Relaxed structures from a DFT study of these cases:
- an O vacancy with added F near the interface of orthorhombic Hf0.5Zr0.5O2(100) on amorphous SiO2
- an O vacancy near the interface of orthorhombic Hf0.5Zr0.5O2(100) on amorphous SiO2

They can include metastable forms and reference structures, such as a clean host or a free molecule. Learned potentials proposed many of the starting structures, and made any amorphous part.

A periodic cell (FHf25O174Si37Zr25, net moment 1 μB), relaxed in r2SCAN:
262
Lattice="11.3069 0 0 0.0483 11.343 0 0 0 25.8547" pbc="T T T"
O 9.662 7.982 0.005
O 11.166 10.269 0.029
O 6.707 1.062 0.173
O 2.831 6.008 0.174
O 9.288 1.87 0.285
O 0.317 6.771 0.303
O 4.921 7.662 0.255
O 7.247 8.837 0.268
O 4.854 4.108 0.403
O 2.423 10.921 0.366
Zr 2.408 1.843 0.946
Zr 9.094 4.107 0.944
Hf 1.066 4.965 0.943
Hf 3.541 9.312 1.075
Zr 11.285 8.601 1.178
Zr 4.629 5.837 1.288
Zr 6.828 10.69 1.28
Hf 10.458 0.609 1.439
Hf 5.897 2.773 1.361
Hf 8.219 7.393 1.406
O 8.793 10.736 1.742
O 4.24 1.585 1.769
O 10.9 3.671 1.824
O 6.581 6.187 1.854
O 1.85 8.434 1.875
O 7.683 3.313 2.427
O 2.021 3.419 2.434
O 5.317 10.082 2.41
O 0.936 1.091 2.462
O 8.889 5.605 2.583
O 9.911 7.923 2.556
O 3.22 5.588 2.678
O 4.149 7.926 2.67
O 11.04 10.233 2.679
O 6.473 1.024 2.751
O 0.699 6.112 2.925
O 5.288 4.014 3.009
O 7.484 8.67 2.969
O 3.006 10.716 3.014
O 9.785 1.612 3.115
Zr 4.592 0.507 3.619
Zr 0.263 2.856 3.618
Zr 2.419 7.328 3.623
Zr 7.057 5.113 3.651
Zr 9.272 9.698 3.721
Hf 7.947 1.814 4.023
Hf 3.431 4.082 4.026
Hf 10.307 6.301 4.012
Hf 5.648 8.592 3.964
Hf 1.255 10.889 3.98
O 3.491 1.988 4.451
O 10.332 4.24 4.512
O 5.824 6.532 4.465
O 1.246 8.801 4.49
O 8.088 11.101 4.519
O 0.512 1.29 5.039
O 5.068 10.344 5.033
O 7.3 3.561 5.065
O 2.758 5.819 5.133
O 9.578 8.095 5.053
O 1.683 3.561 5.236
O 8.475 5.833 5.218
O 6.187 1.302 5.343
O 3.951 8.087 5.265
O 10.716 10.393 5.262
O 4.689 4.253 5.719
O 0.193 6.523 5.71
O 6.966 8.815 5.673
O 2.481 11.087 5.712
O 9.169 2.019 5.761
Zr 2.322 1.811 6.292
Zr 9.115 4.089 6.302
Zr 4.587 6.353 6.286
Zr 0.09 8.639 6.268
Zr 6.862 10.896 6.292
Hf 10.381 0.644 6.61
Hf 8.133 7.433 6.587
Hf 3.665 9.688 6.613
Hf 5.871 2.888 6.672
Hf 1.378 5.145 6.664
O 6.443 6.232 7.105
O 1.949 8.552 7.113
O 4.152 1.745 7.185
O 10.962 3.983 7.165
O 8.695 10.845 7.164
O 0.843 1.144 7.615
O 9.905 7.965 7.635
O 7.64 3.443 7.73
O 3.166 5.665 7.706
O 5.42 10.245 7.666
O 8.792 5.702 7.843
O 11.066 10.227 7.804
O 2.008 3.408 7.945
O 4.303 7.992 7.865
O 6.542 1.174 7.993
O 0.771 6.28 8.345
O 7.528 8.57 8.32
O 9.782 1.761 8.43
O 5.253 3.963 8.433
O 3.085 10.829 8.372
Zr 6.957 5.239 8.924
Zr 2.537 7.447 8.881
Zr 9.233 9.755 8.875
Zr 4.764 0.655 8.978
Zr 0.189 2.91 8.962
Hf 1.235 10.863 9.134
Hf 10.223 6.437 9.176
Hf 5.724 8.726 9.296
Hf 7.947 1.954 9.363
Hf 3.439 4.066 9.361
O 1.25 8.804 9.624
O 5.711 6.626 9.689
O 10.307 4.372 9.812
O 3.541 1.992 9.987
O 8.296 11.303 9.968
O 0.623 1.233 10.142
O 9.633 8.174 10.22
O 2.751 5.855 10.274
O 10.726 10.404 10.306
O 5.201 10.488 10.27
O 7.313 3.73 10.429
O 8.428 6.01 10.414
O 1.618 3.575 10.636
O 3.926 8.235 10.551
O 6.209 1.479 10.659
O 7.062 8.98 10.934
O 11.325 6.564 11.014
O 4.675 4.322 11.073
O 2.308 10.875 11.113
O 9.181 2.236 11.158
Zr 0.18 8.69 11.404
Zr 2.208 1.582 11.533
Zr 9.058 4.321 11.511
Zr 4.483 6.438 11.473
Hf 10.08 0.459 11.623
Zr 6.797 10.983 11.696
Hf 8.282 7.61 11.848
Hf 1.265 5.31 11.865
Hf 5.925 3.072 12.135
O 6.419 6.451 12.167
O 1.87 8.236 12.272
Hf 3.379 9.535 12.32
O 10.895 4.042 12.501
O 0.299 1.535 12.641
O 8.58 11.065 12.574
O 11.182 10.369 12.798
O 3.035 5.857 12.866
O 9.92 8.304 12.866
O 3.53 1.053 12.965
O 8.817 5.868 13.021
O 5.196 10.426 13.093
O 6.151 1.293 13.175
O 7.468 3.873 13.229
O 4.643 7.804 13.205
O 1.925 3.332 13.283
Si 0.306 2.937 13.422
O 7.328 8.374 13.531
O 4.572 3.467 13.618
Si 6.146 7.322 13.583
Si 4.837 0.539 13.797
O 0.811 5.893 13.786
Si 10.419 9.458 13.92
Si 7.832 5.211 14.158
O 2.706 9.907 14.175
Si 2.283 6.173 14.348
Si 3.189 3.56 14.411
O 6.523 6.101 14.628
O 0.278 8.833 14.825
O 11.043 2.791 14.875
O 9.298 10.173 14.866
O 2.905 4.939 15.203
O 2.496 7.503 15.219
Si 1.857 8.999 15.192
O 4.76 0.683 15.422
O 2.873 2.39 15.491
O 8.687 4.969 15.504
O 0.399 0.379 15.913
Si 11.069 1.833 16.176
Si 4.093 1.83 16.39
O 9.535 7.332 16.453
O 9.523 1.623 16.588
O 5.066 3.129 16.597
O 1.752 9.627 16.708
Si 9.371 5.738 16.762
O 10.752 4.99 17.14
Si 0.499 10.584 17.086
O 10.373 9.794 17.167
O 0.56 2.658 17.313
O 7.504 3.038 17.411
Si 9.369 8.575 17.487
O 7.797 9.007 17.673
Si 6.035 3.519 17.833
O 3.639 1.371 17.886
Si 8.717 2.111 17.893
O 8.534 5.612 18.123
Si 11.076 3.774 18.174
O 6.043 5.083 18.269
O 0.619 0.087 18.464
O 8.148 0.822 18.672
O 9.745 3.028 18.765
F 9.815 8.038 18.915
O 5.569 2.629 19.1
Si 7.287 5.753 19.108
Si 6.988 8.835 19.095
O 5.37 8.996 19.274
Si 4.22 1.782 19.366
O 0.672 4.266 19.388
O 7.179 7.294 19.524
O 1.238 6.853 19.69
O 0.665 9.398 19.905
Si 8.403 0.002 20.04
Si 0.265 10.939 19.955
O 7.632 9.955 20.078
O 4.628 0.445 20.153
O 10.003 11.034 20.202
O 3.284 2.634 20.399
Si 1.156 5.398 20.397
O 7.504 4.94 20.486
O 3.031 8.632 20.518
Si 1.48 8.203 20.552
Si 4.619 8.725 20.704
O 2.64 5.088 20.925
O 0.94 0.434 21.117
O 7.985 0.958 21.247
O 5.084 4.331 21.221
Si 3.567 3.886 21.429
O 5.149 7.38 21.425
Si 4.635 0.11 21.743
O 0.182 5.483 21.691
Si 6.578 4.565 21.756
O 4.983 9.88 21.785
O 0.871 7.982 22.042
O 3.213 0.425 22.382
O 7.165 3.217 22.393
Si 1.639 0.654 22.547
O 5.728 0.986 22.545
Si 7.21 1.618 22.464
Si 0.389 6.634 22.819
O 6.501 5.728 22.883
O 3.356 3.654 23.025
Si 5.459 6.967 22.956
O 1.352 2.136 23.138
O 4.095 6.62 23.733
O 10.342 6.743 23.682
O 1.178 10.926 23.665
O 8.068 1.314 23.809
O 1.593 6.287 23.823
O 6.17 8.182 23.781
Si 2.474 2.842 24.119
Si 2.801 6.952 24.682
O 3.275 1.722 24.951
O 2.652 8.486 25.166
Si 7.91 1.881 25.29
Si 10.159 6.433 25.274
Si 5.864 8.675 25.271
Si 1.115 11.103 25.255
O 1.848 3.587 25.472
O 10.662 4.785 25.521
O 7.422 3.39 25.632
O 5.197 10.106 25.636
O 0.572 1.228 25.785
O 8.615 5.889 25.823

A periodic cell (FHf25O174Si37Zr25, charge +1), relaxed in r2SCAN:
262
Lattice="11.3069 0 0 0.0483 11.343 0 0 0 25.8547" pbc="T T T"
O 8.581 5.87 0.029
O 9.636 7.966 0.038
O 11.165 10.26 0.023
O 6.687 1.062 0.14
O 2.78 5.993 0.225
O 9.252 1.865 0.271
O 0.282 6.75 0.337
O 4.887 7.663 0.315
O 7.223 8.827 0.306
O 4.811 4.103 0.428
O 2.423 10.924 0.381
Zr 2.393 1.838 0.965
Zr 9.063 4.086 0.999
Hf 1.028 4.938 0.989
Zr 11.278 8.602 1.187
Hf 3.544 9.341 1.158
Zr 4.618 5.829 1.326
Zr 6.819 10.71 1.274
Hf 10.438 0.611 1.437
Hf 5.873 2.77 1.382
Hf 8.199 7.388 1.452
O 8.778 10.725 1.74
O 4.225 1.566 1.782
O 10.88 3.627 1.85
O 6.562 6.177 1.889
O 1.84 8.425 1.889
O 2.008 3.411 2.445
O 5.322 10.071 2.425
O 0.928 1.079 2.468
O 7.666 3.298 2.463
O 8.873 5.594 2.619
O 9.914 7.912 2.578
O 6.464 1.017 2.747
O 3.218 5.582 2.713
O 4.13 7.927 2.716
O 11.027 10.231 2.678
O 0.69 6.079 2.94
O 5.275 4.003 3.024
O 7.485 8.643 3.015
O 3.005 10.69 3.011
O 9.769 1.588 3.123
Zr 4.596 0.497 3.64
Zr 0.253 2.837 3.645
Zr 7.046 5.101 3.687
Zr 2.407 7.312 3.658
Zr 9.269 9.689 3.736
Hf 7.937 1.8 4.043
Hf 3.423 4.067 4.05
Hf 10.299 6.292 4.035
Hf 5.645 8.579 3.995
Hf 1.245 10.877 3.987
O 3.482 1.969 4.458
O 10.326 4.226 4.529
O 5.815 6.521 4.49
O 1.23 8.793 4.495
O 8.071 11.084 4.528
O 0.506 1.272 5.05
O 7.291 3.547 5.09
O 9.569 8.089 5.074
O 5.059 10.333 5.055
O 1.678 3.542 5.25
O 2.751 5.805 5.154
O 8.473 5.821 5.238
O 6.173 1.288 5.344
O 3.939 8.072 5.288
O 10.712 10.383 5.27
O 4.683 4.237 5.729
O 0.193 6.517 5.719
O 6.949 8.803 5.706
O 2.476 11.07 5.711
O 9.164 2.005 5.767
Zr 2.321 1.791 6.307
Zr 9.112 4.078 6.32
Zr 4.588 6.341 6.308
Zr 0.08 8.631 6.284
Zr 6.858 10.886 6.31
Hf 10.373 0.634 6.625
Hf 8.133 7.423 6.607
Hf 3.66 9.677 6.632
Hf 5.867 2.875 6.688
Hf 1.373 5.13 6.676
O 6.448 6.216 7.116
O 1.942 8.543 7.12
O 4.148 1.729 7.201
O 10.957 3.973 7.175
O 8.691 10.831 7.171
O 0.838 1.132 7.625
O 7.64 3.43 7.744
O 3.163 5.649 7.716
O 9.908 7.953 7.654
O 5.422 10.233 7.704
O 11.053 10.22 7.824
O 8.8 5.689 7.859
O 4.303 7.977 7.87
O 6.534 1.163 7.997
O 2.002 3.396 7.953
O 0.772 6.268 8.349
O 7.535 8.557 8.337
O 9.777 1.758 8.431
O 5.256 3.958 8.434
O 3.076 10.825 8.371
Zr 6.969 5.225 8.933
Zr 2.53 7.429 8.883
Zr 9.23 9.748 8.896
Zr 4.758 0.638 8.998
Zr 0.184 2.907 8.972
Hf 1.227 10.871 9.143
Hf 10.232 6.435 9.194
Hf 5.729 8.715 9.304
Hf 7.945 1.942 9.367
Hf 3.44 4.053 9.36
O 1.25 8.803 9.626
O 5.728 6.624 9.684
O 10.329 4.377 9.838
O 3.533 1.985 9.978
O 8.281 11.288 9.954
O 0.604 1.242 10.155
O 9.651 8.175 10.242
O 2.756 5.837 10.277
O 10.732 10.403 10.347
O 5.115 10.453 10.336
O 7.32 3.719 10.437
O 8.445 6.003 10.421
O 3.922 8.2 10.512
O 1.622 3.567 10.648
O 6.202 1.461 10.654
O 7.071 8.979 10.938
O 0.064 6.579 11.018
O 4.688 4.31 11.064
O 2.287 10.894 11.081
O 9.193 2.231 11.154
Zr 0.204 8.703 11.421
Zr 2.198 1.599 11.532
Zr 9.064 4.308 11.521
Zr 4.506 6.412 11.46
Hf 10.088 0.465 11.663
Zr 6.826 10.986 11.704
Hf 1.278 5.299 11.881
Hf 8.312 7.6 11.854
Hf 5.928 3.061 12.142
O 6.449 6.43 12.154
O 1.943 8.289 12.229
Hf 3.498 9.582 12.158
O 10.893 4.048 12.552
O 8.566 11.126 12.587
O 0.303 1.535 12.673
O 3.563 1.04 12.91
O 3.068 5.838 12.856
O 9.988 8.235 12.889
O 11.121 10.373 12.889
O 8.823 5.859 13.015
O 4.679 7.812 13.135
O 5.251 10.418 13.087
O 6.162 1.299 13.186
O 7.473 3.864 13.238
O 1.915 3.346 13.289
Si 0.302 2.932 13.465
O 7.357 8.357 13.529
O 4.562 3.46 13.603
Si 6.161 7.314 13.557
Si 4.847 0.524 13.779
O 0.861 5.952 13.794
Si 10.499 9.343 13.983
O 2.815 9.933 14.022
Si 7.832 5.21 14.152
Si 2.35 6.188 14.341
Si 3.187 3.558 14.406
O 6.519 6.101 14.617
O 0.48 8.797 14.781
O 11.051 2.771 14.927
Si 2.056 9.023 15.1
O 9.417 9.704 15.12
O 2.92 4.935 15.206
O 2.683 7.523 15.163
O 4.733 0.655 15.399
O 2.836 2.367 15.452
O 8.702 5.01 15.493
O 0.414 0.41 16.03
Si 4.066 1.815 16.343
Si 11.037 1.848 16.257
O 9.761 7.355 16.274
O 5.041 3.122 16.481
Si 9.586 8.944 16.55
O 2.08 9.752 16.564
O 9.476 1.659 16.653
Si 9.354 5.861 16.715
Si 0.812 10.585 17.122
O 10.65 5.062 17.238
O 7.468 3.254 17.337
O 10.838 9.607 17.327
O 0.477 2.697 17.41
O 8.267 9.142 17.471
Si 5.949 3.62 17.716
O 3.616 1.408 17.845
Si 8.613 2.272 17.879
O 8.345 5.977 17.974
O 5.859 5.208 18.07
Si 10.994 3.841 18.24
O 1.08 11.327 18.54
O 7.892 1.085 18.687
O 9.627 3.152 18.802
Si 7.019 6.006 18.875
O 5.494 2.773 19.012
Si 7.947 8.759 18.999
O 6.754 7.633 19.086
O 4.779 8.629 19.24
Si 4.202 1.844 19.312
O 0.615 4.331 19.43
F 9.207 8.054 19.651
O 10.03 11.337 19.734
O 1.177 6.93 19.819
Si 8.398 0.158 19.903
O 7.651 10.084 19.851
Si 0.279 11 19.912
O 4.662 0.504 20.065
O 0.403 9.417 20.083
O 7.28 5.336 20.319
O 3.252 2.651 20.374
Si 1.109 5.439 20.457
Si 1.289 8.27 20.718
Si 4.447 8.684 20.831
O 2.826 8.782 20.87
O 2.593 5.106 20.956
O 0.83 0.453 21.172
O 5.029 4.365 21.179
O 8.113 0.868 21.299
Si 3.527 3.893 21.418
O 5.005 7.359 21.547
Si 4.662 0.154 21.649
Si 6.538 4.666 21.6
O 0.133 5.463 21.749
O 5.042 9.92 21.702
O 7.263 3.287 21.999
O 0.667 8 22.183
O 3.222 0.429 22.288
Si 7.242 1.712 22.336
O 5.749 1.089 22.409
Si 1.651 0.646 22.54
O 6.482 5.695 22.86
Si 0.299 6.592 22.896
O 3.35 3.651 23.019
Si 5.424 6.909 23.038
O 1.366 2.119 23.155
O 10.248 6.658 23.739
O 1.242 10.912 23.675
O 8.009 1.531 23.75
O 1.557 6.276 23.848
O 4.087 6.531 23.846
O 6.136 8.135 23.838
Si 2.476 2.845 24.125
Si 2.761 6.918 24.725
O 3.293 1.737 24.966
O 2.615 8.454 25.207
Si 7.869 1.927 25.278
Si 10.112 6.401 25.332
Si 5.835 8.658 25.32
Si 1.12 11.096 25.26
O 1.834 3.585 25.478
O 10.629 4.76 25.578
O 7.377 3.416 25.692
O 5.169 10.096 25.66
O 0.568 1.222 25.788

A periodic cell (FHf25O174Si37Zr25, charge +1), relaxed in r2SCAN:
262
Lattice="11.3069 0 0 0.0483 11.343 0 0 0 25.8547" pbc="T T T"
O 9.685 8.023 0.021
O 11.186 10.288 0.03
O 6.697 1.104 0.159
O 9.277 1.895 0.243
O 2.835 6.017 0.267
O 0.338 6.795 0.326
O 4.943 7.67 0.312
O 7.271 8.867 0.298
O 4.843 4.132 0.429
O 2.443 10.933 0.41
Zr 9.098 4.154 0.949
Hf 1.065 4.964 0.939
Zr 2.42 1.857 0.978
Hf 3.563 9.335 1.127
Zr 11.303 8.63 1.202
Zr 6.834 10.739 1.282
Hf 10.452 0.642 1.428
Hf 5.892 2.806 1.393
Zr 4.649 5.842 1.36
Hf 8.244 7.416 1.425
O 8.793 10.768 1.739
O 4.245 1.606 1.802
O 10.901 3.671 1.804
O 6.612 6.196 1.867
O 1.865 8.454 1.895
O 7.695 3.336 2.443
O 2.022 3.443 2.43
O 5.33 10.096 2.411
O 0.938 1.108 2.456
O 8.914 5.624 2.579
O 9.93 7.943 2.574
O 3.243 5.606 2.743
O 4.154 7.941 2.7
O 11.034 10.264 2.681
O 6.481 1.042 2.752
O 0.708 6.111 2.933
O 5.294 4.046 3.022
O 7.499 8.672 2.993
O 3.016 10.725 3.031
O 9.784 1.63 3.107
Zr 4.602 0.521 3.643
Zr 0.259 2.87 3.621
Zr 7.077 5.131 3.67
Zr 2.421 7.338 3.651
Zr 9.275 9.715 3.735
Hf 7.951 1.83 4.031
Hf 10.321 6.314 4.023
Hf 5.661 8.599 3.982
Hf 1.254 10.901 3.986
Hf 3.427 4.09 4.06
O 3.486 1.994 4.462
O 10.326 4.248 4.51
O 5.828 6.541 4.478
O 1.232 8.812 4.5
O 8.086 11.114 4.527
O 0.506 1.301 5.033
O 5.065 10.348 5.043
O 7.294 3.572 5.076
O 9.574 8.11 5.068
O 1.675 3.568 5.24
O 2.746 5.83 5.167
O 8.48 5.845 5.222
O 6.177 1.31 5.34
O 3.945 8.092 5.279
O 10.714 10.405 5.273
O 4.684 4.262 5.733
O 0.187 6.533 5.724
O 6.962 8.826 5.691
O 2.471 11.092 5.719
O 9.165 2.029 5.763
Zr 2.306 1.812 6.301
Zr 9.108 4.098 6.311
Zr 4.578 6.362 6.305
Zr 0.076 8.649 6.281
Zr 6.854 10.905 6.302
Hf 10.365 0.651 6.619
Hf 8.13 7.44 6.6
Hf 3.651 9.692 6.622
Hf 5.861 2.89 6.68
Hf 1.369 5.148 6.678
O 6.439 6.241 7.114
O 1.932 8.56 7.128
O 4.14 1.746 7.189
O 10.951 3.983 7.165
O 8.682 10.85 7.176
O 0.824 1.145 7.613
O 7.629 3.447 7.737
O 3.155 5.665 7.725
O 9.896 7.97 7.656
O 5.407 10.247 7.673
O 8.785 5.705 7.849
O 11.038 10.233 7.828
O 1.994 3.407 7.947
O 4.285 7.993 7.873
O 6.528 1.175 7.997
O 7.52 8.576 8.335
O 9.76 1.768 8.433
O 5.242 3.965 8.437
O 0.755 6.274 8.358
O 3.061 10.831 8.377
Zr 6.947 5.237 8.926
Zr 2.509 7.449 8.891
Zr 9.22 9.76 8.895
Zr 4.742 0.653 8.978
Zr 0.169 2.914 8.963
Hf 1.212 10.857 9.146
Hf 10.209 6.448 9.191
Hf 5.71 8.721 9.293
Hf 7.93 1.954 9.367
Hf 3.423 4.064 9.358
O 1.207 8.793 9.642
O 5.697 6.623 9.691
O 10.289 4.38 9.818
O 3.515 1.99 9.98
O 8.279 11.3 9.977
O 0.603 1.24 10.131
O 2.731 5.848 10.283
O 9.608 8.184 10.252
O 5.143 10.47 10.271
O 7.293 3.727 10.435
O 8.41 6.012 10.416
O 10.71 10.408 10.364
O 3.895 8.213 10.536
O 1.593 3.579 10.635
O 6.183 1.472 10.663
O 7.033 8.973 10.95
O 11.306 6.576 11.028
O 4.658 4.306 11.077
O 2.251 10.867 11.104
O 9.163 2.239 11.161
Zr 0.148 8.696 11.444
Zr 2.167 1.594 11.51
Zr 9.037 4.316 11.506
Zr 4.471 6.414 11.465
Hf 10.016 0.454 11.669
Zr 6.77 10.979 11.689
Hf 1.249 5.317 11.87
Hf 8.259 7.598 11.857
Hf 5.899 3.051 12.144
O 6.41 6.424 12.168
Hf 3.377 9.526 12.225
O 1.847 8.236 12.27
O 10.874 4.053 12.504
O 0.265 1.531 12.644
O 8.498 11.133 12.605
O 3.489 1.036 12.924
O 3.031 5.832 12.869
O 9.912 8.238 12.917
O 11.028 10.382 12.938
O 8.786 5.847 13.021
O 5.17 10.386 13.04
O 6.085 1.272 13.196
O 4.624 7.782 13.177
O 1.896 3.334 13.265
O 7.442 3.845 13.257
Si 0.28 2.938 13.409
O 4.541 3.453 13.616
Si 6.115 7.298 13.574
O 7.306 8.344 13.553
Si 4.77 0.476 13.753
O 0.814 5.905 13.801
Si 10.384 9.351 14.018
O 2.735 9.91 14.093
Si 7.794 5.199 14.153
Si 2.295 6.165 14.348
Si 3.156 3.546 14.392
O 6.478 6.08 14.631
O 0.35 8.808 14.848
O 11.022 2.811 14.871
Si 1.941 9 15.137
O 2.885 4.913 15.211
O 2.567 7.499 15.202
O 9.278 9.707 15.162
O 4.619 0.512 15.379
O 2.804 2.353 15.445
O 8.66 5.032 15.516
O 0.429 0.459 16.003
Si 11.069 1.911 16.202
Si 3.992 1.693 16.306
O 9.604 7.426 16.41
O 5.101 2.877 16.456
O 9.521 1.679 16.621
Si 9.424 9.014 16.623
O 1.936 9.704 16.628
Si 9.183 5.911 16.773
Si 0.707 10.628 17.116
O 0.477 2.837 17.317
O 7.506 3.149 17.422
O 10.459 5.164 17.412
O 10.654 9.747 17.375
O 8.09 9.195 17.619
Si 5.947 3.338 17.729
O 3.509 1.328 17.82
Si 8.715 2.217 17.9
O 8.02 6.072 17.894
O 5.69 4.887 18.112
Si 10.984 3.888 18.25
O 0.941 0.086 18.504
O 8.156 0.958 18.718
O 5.706 7.226 18.723
O 9.694 3.093 18.849
Si 6.751 5.856 18.825
O 5.537 2.435 19.002
Si 7.678 8.991 19.141
Si 4.137 1.671 19.288
O 0.648 4.31 19.43
O 6.014 8.481 19.429
O 1.423 6.837 19.697
F 8.488 7.832 19.816
O 0.818 9.354 19.94
Si 0.47 10.914 19.943
Si 8.629 0.198 20.046
O 4.482 0.268 20.001
O 10.18 11.042 20.008
O 7.683 10.248 20.093
O 7.199 5.44 20.309
O 3.311 2.531 20.406
Si 1.203 5.407 20.434
O 3.288 8.614 20.364
Si 1.701 8.182 20.541
Si 4.812 8.593 20.816
O 2.641 4.983 20.985
O 5.088 4.276 21.135
O 1.091 0.359 21.162
O 8.42 1.058 21.352
Si 3.598 3.79 21.436
Si 4.752 0.083 21.592
Si 6.56 4.673 21.603
O 5.186 7.261 21.569
O 5.293 9.87 21.632
O 0.21 5.59 21.696
O 7.376 3.341 21.95
O 5.89 1.093 22.13
O 1.194 7.97 22.068
Si 7.354 1.776 22.298
O 3.398 0.266 22.411
Si 1.815 0.579 22.585
O 6.524 5.616 22.921
Si 0.51 6.691 22.855
O 3.498 3.592 23.042
O 1.527 2.079 23.112
Si 5.508 6.856 23.118
O 10.454 6.869 23.694
O 1.302 10.889 23.701
O 7.954 1.549 23.766
O 1.657 6.242 23.878
O 4.146 6.52 23.863
O 6.208 8.12 23.851
Si 2.579 2.822 24.15
Si 2.832 6.934 24.77
O 3.356 1.71 25.001
O 2.695 8.482 25.182
Si 7.875 1.965 25.294
Si 10.197 6.486 25.276
Si 5.883 8.675 25.329
Si 1.152 11.11 25.284
O 1.893 3.59 25.454
O 10.676 4.822 25.502
O 5.211 10.113 25.633
O 7.402 3.463 25.677
O 0.599 1.244 25.77
O 8.643 5.937 25.806
